Relaxed structures from a DFT study of W on S's site in free-standing monolayer WS2 (2H) under 2% biaxial compression

They can include metastable forms and reference structures, such as a clean host or a free molecule. Learned potentials proposed many of the starting structures, and made any amorphous part.

A slab (S71W37), relaxed in HSE06:
108
Lattice="18.5744 0 0 -9.2872 16.0859 0 0 0 19" pbc="T T F"
S -0.016 1.86 6.721
S 3.121 1.807 6.922
S -1.587 4.469 6.945
S 1.568 4.486 6.907
S 6.114 12.478 6.904
S -7.707 15.167 6.887
S 7.773 15.182 6.861
S 6.218 1.793 7.04
S 15.489 1.766 6.984
S 4.674 4.472 7.004
S 6.213 7.141 7.031
S -3.121 7.152 7.047
S -0.021 7.174 6.982
S 3.098 7.152 6.988
S -1.573 9.845 7.041
S 1.526 9.841 7.006
S 4.626 9.81 6.991
S 7.768 9.813 7.019
S -6.192 12.509 7.046
S -0.014 12.528 7.044
S 3.068 12.521 7.004
S 9.329 12.48 6.962
S -4.631 15.203 7.021
S 4.69 15.22 7.019
S 9.314 1.794 7.083
S 12.407 1.792 7.073
S 7.77 4.464 7.067
S 10.854 4.461 7.095
S 13.925 4.453 7.065
S 9.311 7.138 7.078
S 12.381 7.142 7.092
S -4.663 9.833 7.078
S 10.827 9.824 7.078
S -3.105 12.521 7.059
S -1.532 15.205 7.061
S 1.569 15.212 7.058
W 0.045 0.131 8.322
W -1.458 2.637 8.445
W 1.48 2.657 8.406
W 7.711 13.365 8.429
W 3.041 0.044 8.521
W 0.001 5.339 8.509
W 3.089 5.349 8.55
W 6.184 10.717 8.549
W 6.185 0.014 8.622
W 9.306 0.003 8.65
W 4.625 2.686 8.577
W 7.744 2.681 8.648
W 13.991 2.656 8.628
W -3.078 5.342 8.607
W 6.194 5.359 8.615
W -1.552 8.039 8.602
W 1.542 8.036 8.568
W 4.636 8.034 8.584
W 7.742 8.044 8.626
W -3.107 10.735 8.64
W -0.007 10.727 8.609
W 3.089 10.723 8.576
W 9.261 10.756 8.613
W -4.665 13.427 8.623
W -1.554 13.416 8.635
W 1.552 13.41 8.615
W 4.653 13.406 8.552
W -7.764 13.452 8.57
W 3.149 16.084 8.628
W 6.351 16.052 8.563
W 10.866 2.674 8.669
W 9.299 5.358 8.666
W 12.403 5.351 8.67
W -4.643 8.042 8.657
W 10.835 8.047 8.669
W 12.364 10.746 8.652
S 15.685 1.731 10.128
S 2.959 1.814 10.082
S -1.468 4.366 10.095
S 1.498 4.377 10.064
S 0.01 7.101 10.136
S 3.076 7.124 10.147
S 4.642 9.834 10.149
S 6.203 12.526 10.094
S 4.777 15.182 10.149
S 6.148 1.799 10.196
S 9.297 1.783 10.236
S 12.456 1.765 10.226
S 13.99 4.436 10.219
S 4.609 4.464 10.162
S 7.724 4.469 10.225
S -3.065 7.124 10.202
S 12.394 7.148 10.247
S 6.171 7.153 10.187
S 9.274 7.158 10.236
S -4.652 9.845 10.229
S -1.542 9.821 10.196
S 1.553 9.816 10.163
S 7.705 9.855 10.177
S 10.8 9.869 10.223
S -3.116 12.534 10.212
S 0.006 12.51 10.199
S 3.122 12.511 10.158
S -6.234 12.569 10.195
S 9.245 12.657 10.213
S -4.715 15.247 10.16
S -1.557 15.203 10.215
S 1.593 15.185 10.21
S -7.866 15.3 10.155
S 10.854 4.46 10.251
W 8.366 14.952 10.42
S 7.508 15.558 12.279

A slab (S71W37, charge +2), relaxed in HSE06:
108
Lattice="18.5744 0 0 -9.2872 16.0859 0 0 0 19" pbc="T T F"
S -0.006 1.783 7.776
S -1.538 4.57 7.849
S 15.405 1.75 7.875
S -7.646 15.149 7.85
S 7.671 15.146 7.876
S 3.079 1.81 7.971
S 6.185 1.801 8.021
S 9.28 1.795 8.032
S 12.368 1.798 8.008
S 1.559 4.442 7.971
S 4.643 4.468 8.023
S 7.73 4.468 8.036
S 10.819 4.467 8.019
S 13.908 4.476 7.967
S 3.104 7.137 8.021
S 6.187 7.141 8.036
S 9.276 7.143 8.026
S -3.104 7.171 7.978
S 0.019 7.187 7.975
S 12.372 7.153 8.003
S -4.64 9.832 7.999
S -1.538 9.846 8
S 1.563 9.84 8.019
S 4.647 9.82 8.033
S 7.731 9.816 8.02
S 10.833 9.819 8.003
S -6.176 12.493 7.978
S -3.077 12.512 8
S 0.013 12.518 8.02
S 3.101 12.508 8.026
S 6.194 12.493 8.009
S 9.282 12.487 7.967
S -4.601 15.189 7.976
S -1.532 15.2 8.019
S 1.548 15.198 8.026
S 4.617 15.176 7.998
W 16.997 2.715 9.32
W 9.302 16.043 9.321
W 3.1 0.008 9.51
W 15.486 0.004 9.525
W 1.43 2.613 9.524
W 13.958 2.696 9.543
W -3.09 5.352 9.524
W 0.01 5.362 9.51
W -7.744 13.414 9.525
W 7.766 13.421 9.544
W 6.192 0.004 9.588
W 9.292 0.007 9.61
W 12.394 0.009 9.594
W 4.611 2.679 9.59
W 7.728 2.682 9.615
W 10.837 2.686 9.606
W 3.078 5.335 9.59
W 6.181 5.356 9.618
W 9.283 5.361 9.612
W 12.384 5.364 9.581
W -4.643 8.043 9.577
W -1.545 8.044 9.563
W 1.552 8.041 9.588
W 4.64 8.032 9.615
W 7.737 8.039 9.613
W 10.833 8.041 9.595
W -6.191 10.724 9.577
W -3.093 10.725 9.582
W 0.006 10.726 9.595
W 3.104 10.724 9.61
W 6.198 10.723 9.607
W 9.289 10.723 9.581
W -4.641 13.407 9.563
W -1.543 13.409 9.595
W 1.558 13.41 9.607
W 4.657 13.41 9.595
S 2.995 1.759 11.123
S -1.495 4.397 11.052
S 1.473 4.396 11.123
S 13.959 4.475 11.132
S -3.083 7.122 11.134
S -0.007 7.124 11.132
S -6.208 12.535 11.134
S 9.308 12.532 11.133
S -4.669 15.198 11.133
S -7.774 15.272 11.052
W -0.58 1.454 11.224
S 6.158 1.783 11.179
S 9.289 1.792 11.192
S 12.426 1.806 11.161
S 15.572 1.777 11.151
S 4.613 4.45 11.184
S 7.733 4.466 11.199
S 10.848 4.474 11.183
S 3.075 7.122 11.179
S 6.187 7.144 11.199
S 12.392 7.149 11.166
S 9.292 7.152 11.19
S -4.643 9.83 11.16
S -1.549 9.82 11.161
S 1.547 9.823 11.179
S 4.649 9.828 11.192
S 7.752 9.838 11.183
S 10.84 9.838 11.166
S -3.105 12.514 11.162
S 0.002 12.512 11.18
S 3.112 12.518 11.185
S 6.23 12.538 11.162
S -1.554 15.195 11.179
S 1.562 15.202 11.185
S 4.672 15.208 11.154
S 7.778 15.279 11.152

A slab (S71W37, charge +1, net moment 1 μB), relaxed in HSE06:
108
Lattice="18.5744 0 0 -9.2872 16.0859 0 0 0 19" pbc="T T F"
S -0.001 1.786 7.727
S 3.164 1.766 7.804
S 1.537 4.549 7.819
S -7.689 15.141 7.805
S 7.663 15.159 7.819
S 6.201 1.804 7.942
S 15.481 1.805 7.904
S -1.564 4.454 7.904
S 4.655 4.478 7.924
S -0.016 7.18 7.926
S 3.099 7.163 7.939
S -6.203 12.492 7.943
S 6.18 12.499 7.939
S 9.283 12.494 7.924
S -4.606 15.169 7.905
S 4.607 15.188 7.925
S 9.289 1.796 7.971
S 12.382 1.799 7.96
S 7.745 4.473 7.969
S 10.834 4.472 7.979
S 13.921 4.472 7.959
S -3.108 7.142 7.96
S 9.287 7.148 7.979
S 12.377 7.146 7.979
S 6.193 7.154 7.964
S -4.652 9.821 7.971
S -1.56 9.836 7.96
S 1.542 9.84 7.953
S 4.64 9.831 7.961
S 7.735 9.824 7.964
S 10.832 9.82 7.969
S -3.096 12.501 7.954
S -0.007 12.513 7.96
S 3.082 12.509 7.953
S -1.541 15.195 7.954
S 1.536 15.197 7.96
W 1.558 2.671 9.284
W -9.275 16.079 9.285
W 3.092 0 9.418
W 6.182 0.007 9.515
W 9.282 0.005 9.545
W 12.381 0.005 9.53
W 15.474 0.016 9.459
W -1.454 2.625 9.452
W 4.609 2.687 9.485
W 7.731 2.685 9.546
W 13.954 2.682 9.526
W 3.08 5.346 9.484
W 15.488 5.338 9.526
W -0.018 5.356 9.459
W 6.182 5.361 9.537
W -1.555 8.04 9.531
W 1.54 8.04 9.518
W 4.636 8.04 9.538
W -3.104 10.723 9.545
W -0.008 10.724 9.539
W 3.09 10.725 9.538
W 6.188 10.729 9.538
W 9.282 10.73 9.537
W 12.374 10.726 9.546
W -4.656 13.407 9.515
W -1.557 13.409 9.537
W 1.542 13.409 9.539
W 4.641 13.41 9.518
W 7.744 13.424 9.484
W 10.811 13.428 9.485
W 10.84 2.683 9.554
W 9.284 5.362 9.56
W 12.385 5.359 9.558
W 7.735 8.044 9.553
W 10.831 8.043 9.56
W 13.93 8.035 9.554
S 1.48 4.374 11.003
S 7.785 15.295 11.003
S 2.966 1.752 11.057
S 6.144 1.795 11.094
S 9.28 1.789 11.129
S 12.411 1.786 11.117
S 15.572 1.775 11.061
S -1.492 4.391 11.061
S 4.606 4.458 11.084
S 7.721 4.467 11.13
S 10.837 4.465 11.14
S 13.954 4.453 11.12
S -3.082 7.123 11.117
S -0.003 7.118 11.081
S 3.074 7.116 11.093
S 6.177 7.145 11.124
S 12.385 7.146 11.14
S 9.28 7.152 11.14
S -4.65 9.833 11.129
S -1.553 9.824 11.12
S 1.542 9.82 11.113
S 4.638 9.832 11.118
S 7.734 9.842 11.124
S 10.825 9.843 11.13
S -6.223 12.546 11.094
S -3.115 12.522 11.113
S -0.008 12.514 11.119
S 3.1 12.518 11.113
S 6.208 12.544 11.093
S 9.276 12.546 11.085
S -4.68 15.211 11.062
S -1.569 15.201 11.113
S 1.55 15.197 11.119
S 4.668 15.208 11.081
S -7.775 15.319 11.057
W 0.469 1.516 11.273

A slab (S71W37, charge +1, net moment 1 μB), relaxed in HSE06:
108
Lattice="18.5744 0 0 -9.2872 16.0859 0 0 0 19" pbc="T T F"
S -0.005 1.784 7.726
S 15.404 1.764 7.805
S -1.543 4.546 7.819
S 7.682 15.139 7.804
S -7.67 15.157 7.818
S 3.087 1.804 7.904
S 12.367 1.802 7.943
S 1.558 4.452 7.904
S 13.913 4.476 7.924
S -3.106 7.161 7.939
S 0.01 7.177 7.926
S -6.186 12.497 7.939
S 6.196 12.489 7.943
S 9.285 12.492 7.924
S -4.614 15.186 7.925
S 4.599 15.167 7.905
S 6.187 1.797 7.96
S 9.279 1.794 7.971
S 4.647 4.47 7.959
S 7.735 4.47 7.98
S 10.823 4.471 7.969
S 3.102 7.14 7.96
S 6.191 7.144 7.98
S 9.281 7.146 7.98
S 12.375 7.151 7.965
S -4.647 9.828 7.961
S -1.548 9.838 7.954
S 1.553 9.833 7.96
S 4.645 9.819 7.971
S 7.736 9.819 7.969
S 10.833 9.822 7.965
S -3.089 12.507 7.954
S 0 12.511 7.961
S 3.09 12.499 7.955
S -1.542 15.195 7.96
S 1.534 15.193 7.955
W 17.01 2.668 9.285
W 9.268 16.078 9.284
W 6.188 16.084 9.418
W 3.094 0.014 9.459
W 6.187 0.003 9.53
W 9.286 0.003 9.545
W 12.386 0.005 9.515
W 1.448 2.622 9.452
W 4.614 2.68 9.525
W 10.837 2.683 9.546
W 13.958 2.685 9.486
W -3.087 5.343 9.484
W 3.08 5.336 9.526
W 0.011 5.353 9.459
W 12.386 5.359 9.537
W -4.643 8.038 9.539
W -1.547 8.038 9.519
W 1.548 8.037 9.531
W -6.195 10.727 9.539
W -3.097 10.723 9.538
W 0.001 10.722 9.54
W 3.098 10.721 9.545
W 6.194 10.724 9.546
W 9.286 10.728 9.537
W -7.751 13.422 9.485
W -4.647 13.408 9.518
W -1.549 13.406 9.539
W 1.551 13.406 9.538
W 4.65 13.405 9.515
W 7.757 13.427 9.485
W 7.729 2.681 9.554
W 6.183 5.357 9.558
W 9.284 5.36 9.561
W 4.638 8.033 9.554
W 7.737 8.041 9.561
W 10.833 8.042 9.553
S -1.487 4.372 11.003
S -7.792 15.295 11.003
S 15.601 1.749 11.058
S 2.996 1.773 11.06
S 6.157 1.784 11.117
S 9.288 1.787 11.129
S 12.424 1.792 11.094
S 1.486 4.389 11.061
S 4.614 4.451 11.12
S 7.731 4.463 11.14
S 10.846 4.465 11.13
S 13.962 4.456 11.085
S -3.08 7.114 11.093
S -0.004 7.115 11.081
S 3.076 7.12 11.117
S 6.183 7.144 11.14
S 9.288 7.15 11.14
S 12.391 7.143 11.124
S -4.644 9.83 11.119
S -1.549 9.818 11.113
S 1.546 9.821 11.12
S 4.644 9.83 11.129
S 7.743 9.842 11.13
S 10.834 9.84 11.124
S -6.214 12.542 11.093
S -3.107 12.516 11.113
S 0.001 12.512 11.119
S 3.109 12.52 11.113
S 6.217 12.544 11.094
S 9.292 12.545 11.085
S -4.675 15.206 11.081
S -1.556 15.195 11.12
S 1.562 15.199 11.113
S 4.673 15.209 11.062
S 7.768 15.317 11.057
W -0.474 1.51 11.274

A slab (S71W37, net moment 2 μB), relaxed in HSE06:
108
Lattice="18.5744 0 0 -9.2872 16.0859 0 0 0 19" pbc="T T F"
S -0.012 1.782 7.711
S 3.158 1.756 7.775
S 15.452 1.777 7.832
S -1.571 4.499 7.808
S 1.546 4.53 7.786
S -7.722 15.157 7.806
S 7.715 15.177 7.838
S 6.206 1.794 7.892
S 9.289 1.79 7.919
S 12.376 1.789 7.906
S 4.644 4.475 7.891
S 7.735 4.471 7.923
S 10.822 4.468 7.92
S 13.909 4.47 7.884
S 9.275 7.148 7.931
S -3.111 7.161 7.882
S -0.002 7.188 7.864
S 3.105 7.15 7.91
S 6.187 7.151 7.931
S 12.368 7.15 7.912
S -4.65 9.828 7.903
S -1.546 9.841 7.897
S 1.558 9.838 7.913
S 4.647 9.828 7.935
S 7.73 9.826 7.932
S 10.823 9.824 7.917
S -6.192 12.493 7.883
S -3.083 12.501 7.893
S 0.011 12.511 7.911
S 3.1 12.507 7.923
S 6.194 12.507 7.922
S 9.274 12.498 7.896
S -4.605 15.165 7.851
S -1.53 15.189 7.9
S 1.549 15.191 7.915
S 4.629 15.181 7.897
W 0.022 0.041 9.348
W 1.537 2.665 9.266
W 15.488 0.012 9.434
W -1.51 2.679 9.351
W 4.623 2.67 9.444
W -0.021 5.364 9.394
W 15.476 5.358 9.44
W -7.742 13.41 9.445
W -6.189 16.068 9.382
W 9.289 0 9.494
W 12.388 0.003 9.487
W 7.733 2.678 9.495
W 10.838 2.681 9.498
W 13.948 2.683 9.459
W 3.069 5.336 9.458
W 6.178 5.355 9.499
W 9.28 5.36 9.508
W 12.38 5.361 9.488
W -1.553 8.044 9.462
W 1.543 8.038 9.476
W 4.636 8.035 9.51
W 7.732 8.041 9.515
W 10.83 8.043 9.503
W 13.928 8.041 9.482
W -3.097 10.722 9.48
W 0 10.722 9.488
W 3.096 10.723 9.507
W 6.193 10.729 9.514
W 9.284 10.728 9.498
W 12.38 10.725 9.484
W -4.642 13.399 9.456
W -1.546 13.403 9.482
W 1.552 13.406 9.498
W 4.649 13.41 9.496
W 7.752 13.43 9.474
W -3.095 16.083 9.46
S 2.984 1.75 10.963
S 6.155 1.778 11.047
S 15.574 1.797 11.002
S -1.516 4.413 10.98
S 1.441 4.359 10.982
S 4.605 4.439 11.047
S 13.952 4.463 11.043
S -3.088 7.129 11.042
S -0.013 7.118 11.023
S -6.199 12.532 11.042
S -4.668 15.198 11.011
S -7.758 15.261 10.978
S 7.794 15.297 11.012
S 9.285 1.785 11.076
S 12.413 1.794 11.062
S 7.724 4.459 11.082
S 10.841 4.466 11.079
S 3.067 7.111 11.062
S 6.178 7.136 11.09
S 9.286 7.147 11.09
S 12.389 7.146 11.071
S -4.644 9.83 11.062
S -1.553 9.82 11.058
S 1.54 9.817 11.072
S 4.64 9.828 11.091
S 7.742 9.837 11.091
S 10.838 9.839 11.076
S -3.105 12.514 11.054
S -0.004 12.51 11.07
S 3.101 12.518 11.082
S 6.212 12.542 11.075
S 9.298 12.54 11.054
S -1.56 15.193 11.06
S 1.554 15.198 11.074
S 4.672 15.215 11.051
W 0.203 1.879 11.289

A slab (S71W37, net moment 2 μB), relaxed in HSE06:
108
Lattice="18.5744 0 0 -9.2872 16.0859 0 0 0 19" pbc="T T F"
S -0.002 1.796 7.71
S 3.127 1.788 7.811
S 15.43 1.785 7.803
S -1.552 4.493 7.839
S 1.549 4.494 7.83
S 7.677 15.148 7.773
S -7.691 15.161 7.792
S 4.593 15.167 7.848
S 6.204 1.79 7.885
S 9.283 1.79 7.905
S 12.361 1.794 7.883
S 4.654 4.482 7.882
S 7.745 4.477 7.913
S 10.833 4.479 7.92
S 13.924 4.483 7.901
S -3.106 7.143 7.929
S -0.009 7.165 7.897
S 3.096 7.154 7.902
S 6.195 7.157 7.918
S 9.29 7.157 7.934
S 12.381 7.156 7.938
S -4.653 9.824 7.943
S -1.562 9.825 7.928
S 1.538 9.827 7.914
S 4.64 9.824 7.916
S 7.742 9.829 7.923
S 10.836 9.83 7.937
S -6.202 12.501 7.919
S -3.102 12.496 7.92
S -0.014 12.499 7.913
S 3.076 12.493 7.897
S 6.183 12.49 7.888
S 9.291 12.504 7.894
S -4.618 15.172 7.872
S -1.547 15.182 7.901
S 1.524 15.182 7.893
W 18.557 0.016 9.268
W 17.046 2.634 9.343
W 3.1 0.017 9.401
W 15.456 0 9.378
W 1.521 2.65 9.352
W 4.636 2.684 9.441
W 13.931 2.675 9.446
W 0.005 5.345 9.434
W 7.733 13.421 9.442
W 6.188 0.002 9.467
W 7.734 2.682 9.483
W 10.832 2.679 9.485
W 3.087 5.346 9.455
W 15.493 5.331 9.481
W 6.188 5.363 9.486
W 9.286 5.363 9.505
W 12.385 5.359 9.503
W -1.551 8.031 9.5
W 1.543 8.034 9.486
W 4.638 8.038 9.495
W 7.737 8.047 9.508
W 10.833 8.046 9.52
W 13.931 8.035 9.521
W -3.102 10.72 9.513
W -0.007 10.717 9.5
W 3.089 10.719 9.491
W 6.186 10.727 9.493
W 9.283 10.736 9.502
W 12.374 10.732 9.518
W -7.756 13.441 9.465
W -4.653 13.409 9.485
W -1.556 13.402 9.493
W 1.539 13.4 9.482
W 4.634 13.401 9.457
W -0.007 16.084 9.482
W 3.083 16.083 9.455
S 3.025 1.791 10.983
S 6.164 1.79 11.045
S 12.399 1.778 11.043
S 15.541 1.759 10.976
S -1.478 4.357 11.016
S 1.511 4.382 10.999
S 4.624 4.452 11.042
S 6.194 12.542 11.044
S 9.272 12.556 11.05
S -4.671 15.219 11.03
S 4.655 15.204 11.008
S -7.792 15.346 10.992
S 7.753 15.296 10.958
S 9.282 1.784 11.064
S 13.947 4.437 11.058
S 7.728 4.462 11.072
S 10.836 4.457 11.078
S -3.082 7.11 11.081
S 0.003 7.109 11.052
S 3.083 7.118 11.059
S 6.181 7.143 11.077
S 9.28 7.147 11.092
S 12.383 7.138 11.096
S -4.649 9.831 11.098
S -1.549 9.818 11.086
S 1.545 9.818 11.074
S 4.638 9.83 11.073
S 7.732 9.844 11.082
S 10.824 9.844 11.095
S -3.109 12.522 11.078
S -0.004 12.512 11.072
S 3.097 12.517 11.058
S -6.219 12.554 11.069
S -1.56 15.199 11.062
S 1.55 15.194 11.054
W -0.049 1.569 11.29

A slab (S71W37, charge -1, net moment 3 μB), relaxed in HSE06:
108
Lattice="18.5744 0 0 -9.2872 16.0859 0 0 0 19" pbc="T T F"
S 0.001 1.785 7.688
S 3.132 1.773 7.745
S 15.444 1.773 7.746
S -1.554 4.502 7.744
S 1.556 4.502 7.743
S -7.711 15.166 7.746
S 7.712 15.166 7.746
S 6.204 1.787 7.825
S 9.288 1.787 7.844
S 12.372 1.787 7.825
S 4.654 4.471 7.815
S 7.744 4.467 7.845
S 10.832 4.467 7.845
S 13.922 4.471 7.815
S 6.195 7.149 7.844
S 12.38 7.149 7.844
S -3.103 7.156 7.823
S 0 7.175 7.801
S 3.103 7.156 7.822
S -4.644 9.828 7.843
S -1.549 9.837 7.834
S 1.55 9.837 7.833
S 4.645 9.828 7.842
S 7.739 9.824 7.844
S 10.836 9.824 7.844
S -6.186 12.498 7.824
S -3.089 12.504 7.835
S 0 12.51 7.84
S 3.09 12.504 7.834
S 6.187 12.498 7.823
S 9.288 12.499 7.815
S -4.619 15.176 7.803
S -1.54 15.188 7.835
S 1.541 15.188 7.835
S 4.62 15.176 7.803
S 9.288 7.147 7.852
W 0.001 0.017 9.28
W 3.092 0 9.342
W 15.483 0 9.342
W -1.531 2.67 9.278
W 1.533 2.67 9.277
W 0.001 5.355 9.34
W 4.632 2.674 9.379
W 7.736 2.677 9.421
W 10.839 2.677 9.421
W 13.944 2.674 9.379
W -3.085 5.351 9.378
W 3.086 5.351 9.377
W 6.187 5.357 9.416
W 9.288 5.358 9.43
W 12.388 5.357 9.416
W -4.64 8.038 9.419
W -1.547 8.04 9.4
W 1.548 8.04 9.399
W 4.641 8.038 9.419
W 7.738 8.041 9.429
W 10.837 8.041 9.429
W -6.191 10.726 9.42
W -3.095 10.722 9.419
W 0 10.722 9.417
W 3.095 10.722 9.419
W 6.192 10.726 9.419
W 9.288 10.727 9.416
W -7.741 13.415 9.379
W -4.644 13.404 9.401
W -1.548 13.403 9.418
W 1.549 13.403 9.418
W 4.644 13.404 9.401
W 7.742 13.415 9.378
W -3.096 16.084 9.402
W 0.001 16.083 9.421
W 3.097 16.084 9.402
S 3 1.78 10.92
S 15.576 1.78 10.92
S -1.495 4.387 10.918
S 1.496 4.387 10.918
S -7.782 15.274 10.919
S 7.783 15.274 10.919
S 6.162 1.784 10.982
S 9.288 1.784 11.001
S 12.414 1.784 10.982
S 4.617 4.452 10.971
S 7.73 4.462 11.003
S 10.845 4.462 11.003
S 13.958 4.452 10.971
S -3.08 7.122 10.98
S 0.001 7.116 10.958
S 3.081 7.122 10.98
S 6.184 7.141 11.002
S 9.288 7.147 11.009
S 12.392 7.141 11.002
S -4.642 9.828 11
S -1.546 9.818 10.993
S 1.547 9.818 10.993
S 4.643 9.828 11
S 7.741 9.838 11.002
S 10.834 9.838 11.002
S -6.205 12.534 10.981
S -3.103 12.514 10.994
S 0.001 12.509 10.999
S 3.104 12.514 10.994
S 6.206 12.534 10.981
S 9.288 12.539 10.971
S -4.67 15.205 10.96
S -1.556 15.194 10.995
S 1.557 15.194 10.995
S 4.671 15.205 10.96
W 0.002 1.791 11.312

A slab (S71W37, charge +2), relaxed in rev-vdW-DF2:
108
Lattice="18.6587 0 0 -9.3293 16.1589 0 0 0 19" pbc="T T F"
S -0.007 1.791 7.769
S -1.544 4.593 7.842
S -7.678 15.217 7.842
S 15.473 1.755 7.864
S 7.7 15.213 7.863
S 3.092 1.817 7.971
S 6.212 1.808 8.017
S 9.32 1.802 8.027
S 12.421 1.805 8.001
S 1.564 4.462 7.971
S 4.662 4.487 8.019
S 7.763 4.488 8.031
S 10.865 4.487 8.013
S 13.97 4.495 7.958
S -3.12 7.204 7.972
S 0.018 7.22 7.971
S 3.117 7.169 8.017
S 6.213 7.172 8.032
S 9.316 7.174 8.02
S 12.426 7.185 7.996
S -4.664 9.876 7.993
S -1.547 9.89 7.995
S 1.569 9.884 8.015
S 4.666 9.863 8.028
S 7.764 9.859 8.013
S 10.88 9.862 7.997
S -6.206 12.548 7.973
S 6.219 12.547 8.002
S 9.323 12.543 7.959
S -3.093 12.568 7.996
S 0.012 12.575 8.016
S 3.113 12.564 8.021
S 4.635 15.244 7.991
S -4.624 15.258 7.972
S -1.541 15.269 8.015
S 1.553 15.267 8.021
W 17.068 2.729 9.328
W 9.341 16.108 9.325
W 3.113 0.007 9.525
W 15.556 0.003 9.533
W 1.435 2.623 9.547
W -3.105 5.375 9.534
W 0.008 5.387 9.524
W 10.876 13.476 9.534
W 6.219 0.004 9.603
W 9.333 0.007 9.624
W 12.45 0.01 9.607
W 4.632 2.689 9.605
W 7.762 2.694 9.629
W 10.885 2.698 9.618
W 14.02 2.705 9.553
W 3.09 5.36 9.605
W 6.208 5.379 9.632
W 9.323 5.385 9.625
W 12.438 5.387 9.592
W -1.554 8.08 9.576
W 1.559 8.077 9.602
W 4.659 8.068 9.629
W 7.77 8.074 9.625
W 10.879 8.076 9.606
W 13.992 8.078 9.589
W -3.109 10.773 9.595
W 0.005 10.774 9.609
W 3.117 10.772 9.624
W 6.224 10.77 9.619
W 9.329 10.771 9.592
W 12.437 10.772 9.59
W -4.664 13.467 9.577
W -1.551 13.47 9.609
W 1.564 13.471 9.62
W 4.678 13.47 9.607
W 7.798 13.48 9.553
S -1.506 4.419 11.083
S -7.813 15.34 11.083
W -0.563 1.465 11.229
S 3.011 1.766 11.159
S 6.186 1.791 11.212
S 9.33 1.801 11.223
S 12.482 1.815 11.191
S 15.642 1.786 11.179
S 1.479 4.418 11.158
S 4.632 4.47 11.216
S 7.767 4.486 11.23
S 10.897 4.494 11.213
S 14.021 4.493 11.16
S -3.099 7.152 11.164
S -0.01 7.157 11.164
S 3.088 7.155 11.212
S 6.214 7.176 11.231
S 9.333 7.183 11.22
S 12.446 7.18 11.196
S -4.667 9.874 11.19
S -1.559 9.864 11.193
S 1.553 9.868 11.212
S 4.669 9.873 11.224
S 7.785 9.882 11.213
S 10.886 9.881 11.196
S -6.241 12.592 11.164
S -3.121 12.57 11.193
S 0.001 12.569 11.212
S 3.126 12.576 11.217
S 6.257 12.594 11.192
S 9.346 12.588 11.161
S -4.692 15.266 11.165
S -1.562 15.263 11.212
S 1.57 15.272 11.216
S 4.694 15.278 11.184
S 7.811 15.343 11.178

A slab (S71W37, charge +1, net moment 1 μB), relaxed in rev-vdW-DF2:
108
Lattice="18.6587 0 0 -9.3293 16.1589 0 0 0 19" pbc="T T F"
S -0.004 1.793 7.72
S 15.475 1.771 7.798
S -1.547 4.567 7.813
S -7.702 15.228 7.813
S 7.717 15.21 7.798
S 3.104 1.813 7.898
S 12.423 1.811 7.935
S 1.567 4.474 7.898
S 13.978 4.497 7.917
S -3.118 7.194 7.935
S 0.011 7.21 7.921
S -1.554 9.883 7.949
S 6.225 12.546 7.935
S -6.213 12.554 7.935
S -3.102 12.564 7.949
S 3.104 12.555 7.949
S 9.329 12.55 7.917
S 4.619 15.235 7.896
S -4.634 15.256 7.921
S 1.541 15.262 7.948
S 6.217 1.805 7.953
S 9.322 1.803 7.965
S 4.67 4.492 7.952
S 7.771 4.491 7.973
S 10.874 4.492 7.963
S 3.117 7.174 7.953
S 6.22 7.178 7.973
S 9.325 7.179 7.973
S 12.432 7.185 7.959
S -4.667 9.874 7.957
S 1.561 9.878 7.955
S 4.668 9.864 7.965
S 7.773 9.864 7.963
S 10.884 9.868 7.959
S 0.001 12.568 7.955
S -1.548 15.264 7.954
W 17.088 2.682 9.297
W 9.312 16.151 9.298
W 6.214 16.156 9.429
W 3.11 0.016 9.472
W 6.217 0.004 9.543
W 12.443 0.006 9.526
W 1.457 2.636 9.466
W 4.638 2.692 9.536
W 14.023 2.696 9.495
W -3.098 5.366 9.496
W 0.013 5.377 9.473
W 3.096 5.363 9.537
W 12.443 5.384 9.549
W -1.553 8.075 9.532
W 1.558 8.075 9.544
W 9.329 10.778 9.549
W -7.785 13.486 9.497
W -4.667 13.47 9.532
W 1.559 13.468 9.55
W 4.672 13.466 9.526
W 7.791 13.489 9.495
W 9.329 0.004 9.557
W 7.765 2.694 9.566
W 10.887 2.696 9.558
W 6.213 5.382 9.569
W 9.328 5.386 9.572
W -4.662 8.075 9.552
W 4.661 8.071 9.566
W 7.773 8.078 9.572
W 10.883 8.079 9.565
W -6.222 10.777 9.552
W -3.11 10.772 9.552
W 0.002 10.771 9.553
W 3.113 10.77 9.557
W 6.224 10.774 9.558
W -1.555 13.468 9.552
S -1.491 4.393 11.037
S -7.824 15.364 11.036
S 3.011 1.785 11.092
S 6.187 1.794 11.147
S 12.482 1.802 11.124
S 15.668 1.756 11.088
S 1.497 4.408 11.092
S 4.637 4.472 11.149
S 14.027 4.474 11.114
S -3.093 7.145 11.124
S -0.002 7.148 11.112
S 3.092 7.154 11.148
S -4.665 9.875 11.15
S -1.555 9.863 11.145
S -6.243 12.601 11.124
S -3.12 12.574 11.145
S 0.003 12.569 11.15
S 3.124 12.577 11.143
S 6.247 12.602 11.123
S 9.333 12.604 11.114
S -4.694 15.276 11.112
S 1.57 15.269 11.143
S 4.693 15.278 11.093
S 7.8 15.384 11.088
S 9.331 1.796 11.159
S 7.767 4.485 11.169
S 10.897 4.486 11.16
S 6.213 7.177 11.169
S 9.331 7.183 11.17
S 12.448 7.176 11.155
S 1.555 9.866 11.151
S 4.666 9.876 11.159
S 7.779 9.887 11.16
S 10.883 9.886 11.155
S -1.562 15.265 11.15
W -0.472 1.524 11.28
